Relaxed structures: Pm-3m NiAl(110) on C2/m Ga2O3(100)

6 cells of NiAl(110) on 4 of Ga2O3(100), with [001] along [001]; the film is strained by +1.6% and +0.3% in the plane and −0.6% along its normal. The learned potential PET-MAD placed the film on the substrate, for up to three pairs of terminations. DFT then relaxed up to 6 Å on each side of the interface, with the rest of the substrate held and the rest of the film rigid, and the same atoms of each slab alone.

The strained slab of Pm-3m NiAl(110) alone (36 Al and 36 Ni atoms), relaxed in r2SCAN+rVV10:
72
Lattice="0 5.807 0 -12.1587 0 0 0 0 24" pbc="T T F"
Al -10.134 2.896 6.889
Al -6.081 2.896 6.889
Al -2.028 2.896 6.889
Al -10.134 5.799 6.889
Al -6.081 5.799 6.889
Al -2.028 5.799 6.889
Ni -8.107 1.444 7.081
Ni -4.054 1.444 7.081
Ni -0.002 1.444 7.081
Ni -8.107 4.347 7.081
Ni -4.055 4.348 7.081
Ni -0.002 4.347 7.081
Ni -10.134 1.444 8.991
Ni -6.081 1.444 8.991
Ni -2.028 1.444 8.991
Al -8.107 2.896 8.968
Al -4.054 2.896 8.968
Al -0.002 2.896 8.968
Ni -10.134 4.347 8.991
Ni -6.081 4.347 8.991
Ni -2.028 4.347 8.991
Al -8.107 5.799 8.968
Al -4.055 5.799 8.968
Al -0.002 5.799 8.968
Ni -8.108 1.444 10.978
Ni -4.055 1.444 10.978
Ni -0.002 1.444 10.978
Al -10.134 2.896 10.986
Al -6.081 2.896 10.986
Al -2.028 2.895 10.986
Ni -8.108 4.347 10.978
Ni -4.055 4.347 10.978
Ni -0.002 4.347 10.978
Al -10.134 5.799 10.986
Al -6.081 5.799 10.986
Al -2.028 5.799 10.986
Ni -10.134 1.443 13.005
Ni -6.082 1.443 13.005
Ni -2.029 1.443 13.005
Al -8.108 2.896 12.996
Al -4.055 2.896 12.996
Al -0.002 2.896 12.996
Ni -10.134 4.347 13.005
Ni -6.082 4.347 13.005
Ni -2.029 4.347 13.005
Al -8.108 5.799 12.996
Al -4.055 5.799 12.996
Al -0.002 5.799 12.996
Ni -8.107 1.443 14.958
Ni -4.054 1.443 14.958
Ni -0.002 1.443 14.958
Al -10.134 2.896 15.012
Al -6.081 2.896 15.012
Al -2.028 2.896 15.012
Ni -8.107 4.347 14.958
Ni -4.054 4.347 14.958
Ni -0.002 4.347 14.958
Al -10.134 5.8 15.012
Al -6.081 5.8 15.012
Al -2.028 5.8 15.012
Ni -10.134 1.444 16.916
Ni -6.082 1.444 16.916
Ni -2.029 1.444 16.916
Ni -10.134 4.348 16.916
Ni -6.082 4.348 16.916
Ni -2.029 4.348 16.916
Al -8.107 2.897 17.052
Al -4.054 2.897 17.052
Al -0.002 2.897 17.052
Al -8.107 5.8 17.052
Al -4.054 5.8 17.052
Al -0.002 5.8 17.052
